Relaxed surfaces of ZnSnAs2 (I-42d)

Miller indices refer to the conventional cell with roughly a = 5.9 Å, c = 11.7 Å. A slab's termination, or an adsorbate's site, needn't be the most stable one. Unless it was free, the lattice is the bulk crystal's, which may come from another functional.

A (110) slab (8 As, 4 Sn and 4 Zn atoms), relaxed in RPBE:
16
Lattice="7.3704 0 0 -2.4753 6.9423 0 0 0 20.8367" pbc="T T F"
As 2.378 6.053 6.95
As 0.021 2.648 7.032
Sn 7.117 0.092 7.72
Zn 2.223 3.707 7.722
Zn 1.418 6.842 9.166
As 3.688 2.441 9.28
Sn -1.167 3.388 9.315
As -1.022 6.076 9.498
As 2.663 6.076 11.338
Sn 2.518 3.388 11.522
As 0.003 2.441 11.557
Zn -2.268 6.842 11.671
Sn 3.432 0.092 13.117
Zn 5.908 3.707 13.115
As 3.706 2.648 13.805
As -1.307 6.053 13.887

A (110) slab with C added as an adsorbate (8 As, 1 C, 4 Sn and 4 Zn atoms), relaxed in RPBE with the first 8 atoms held:
17
Lattice="7.3704 0 0 -2.4753 6.9423 0 0 0 20.8367" pbc="T T F"
As 2.378 6.053 5.7
As 0.021 2.648 5.782
Sn 7.117 0.092 6.47
Zn 2.223 3.707 6.472
Zn 1.418 6.842 7.916
As 3.688 2.441 8.03
Sn -1.167 3.388 8.065
As -1.022 6.076 8.248
As 2.621 6.097 10.064
Sn 2.535 3.421 10.232
As 0.044 2.41 10.295
Zn -2.298 6.749 10.472
C 3.44 2.215 11.775
Sn 3.503 0.034 12.019
Zn -1.001 3.887 11.95
As -1.368 6.128 12.728
As 4.604 2.213 13.198

A (110) slab with C added as an adsorbate (8 As, 1 C, 4 Sn and 4 Zn atoms), relaxed in RPBE with the first 8 atoms held:
17
Lattice="7.3704 0 0 -2.4753 6.9423 0 0 0 20.8367" pbc="T T F"
As 2.378 6.053 5.7
As 0.021 2.648 5.782
Sn 7.117 0.092 6.47
Zn 2.223 3.707 6.472
Zn 1.418 6.842 7.916
As 3.688 2.441 8.03
Sn -1.167 3.388 8.065
As -1.022 6.076 8.248
As 2.547 6.181 10.096
As 0.135 2.442 10.232
Sn 2.633 3.511 10.291
Zn -2.351 6.83 10.318
Zn 5.736 3.005 11.756
C -0.958 6.372 12.065
Sn 1.227 6.73 12.489
As 3.557 2.591 12.636
As 4.969 5.849 12.893

A (101) slab (48 As, 24 Sn and 24 Zn atoms), relaxed in r2SCAN+rVV10:
96
Lattice="11.6763 0 0 0 13.0918 0 0 0 29.9565" pbc="T T F"
As 4.867 11.481 7.219
As 10.705 11.481 7.219
As 0.788 0.032 7.898
As 6.626 0.032 7.898
Zn 5.444 9.336 8.201
Zn 11.282 9.336 8.201
Zn 2.827 4.972 8.279
Zn 8.665 4.972 8.279
As 4.363 7.051 8.277
As 10.201 7.051 8.277
Sn 2.85 11.704 8.973
Sn 8.688 11.704 8.973
Sn 0.337 5.256 9.056
Sn 6.175 5.256 9.056
As 4.34 3.429 9.563
As 10.178 3.429 9.563
As 1.44 9.626 9.75
As 7.279 9.626 9.75
Sn 5.691 1.159 10.149
Sn 11.53 1.159 10.149
Sn 3.044 7.716 10.496
Sn 8.882 7.716 10.496
As 4.214 12.344 11.126
As 10.052 12.344 11.126
As 1.477 5.833 11.335
As 7.315 5.833 11.335
Zn 2.995 3.925 11.606
Zn 8.833 3.925 11.606
Zn 5.832 10.508 11.587
Zn 11.67 10.508 11.587
As 1.539 1.958 12.087
As 7.378 1.958 12.087
As 4.578 8.555 12.409
As 10.417 8.555 12.409
Zn 2.814 0.04 12.941
Zn 8.652 0.04 12.941
Zn 5.831 6.568 13.106
Zn 11.669 6.568 13.106
As 4.357 4.666 13.533
As 10.195 4.666 13.533
As 1.394 11.215 13.477
As 7.232 11.215 13.477
Sn 0.037 2.65 14.16
Sn 5.876 2.65 14.16
Sn 2.855 9.196 14.283
Sn 8.693 9.196 14.283
As 4.247 0.703 14.809
As 10.085 0.703 14.809
As 1.328 7.203 15.033
As 7.166 7.203 15.033
Sn 5.774 11.801 15.559
Sn 11.612 11.801 15.559
Sn 2.956 5.256 15.682
Sn 8.795 5.256 15.682
As 1.437 3.24 16.309
As 7.276 3.24 16.309
As 4.313 9.783 16.365
As 10.151 9.783 16.365
Zn 2.912 1.338 16.736
Zn 8.75 1.338 16.736
Zn 5.733 7.866 16.901
Zn 11.571 7.866 16.901
As 1.659 12.443 17.433
As 7.497 12.443 17.433
As 4.458 5.947 17.754
As 10.297 5.947 17.754
Zn 0.076 3.98 18.236
Zn 5.914 3.98 18.236
Zn 2.913 10.49 18.255
Zn 8.751 10.49 18.255
As 4.396 2.073 18.507
As 10.234 2.073 18.507
As 1.295 8.654 18.716
As 7.133 8.654 18.716
Sn 0.125 0.19 19.346
Sn 5.963 0.19 19.346
Sn 2.772 6.747 19.693
Sn 8.61 6.747 19.693
As 4.36 11.371 20.092
As 10.198 11.371 20.092
As 1.421 4.476 20.279
As 7.259 4.476 20.279
Sn 3.256 2.649 20.786
Sn 9.094 2.649 20.786
Sn 5.769 9.294 20.869
Sn 11.608 9.294 20.869
As 1.444 0.855 21.565
As 7.282 0.855 21.565
Zn 5.746 2.934 21.563
Zn 11.584 2.934 21.563
Zn 2.525 11.662 21.641
Zn 8.363 11.662 21.641
As 3.707 7.874 21.944
As 9.545 7.874 21.944
As 1.948 9.517 22.623
As 7.786 9.517 22.623
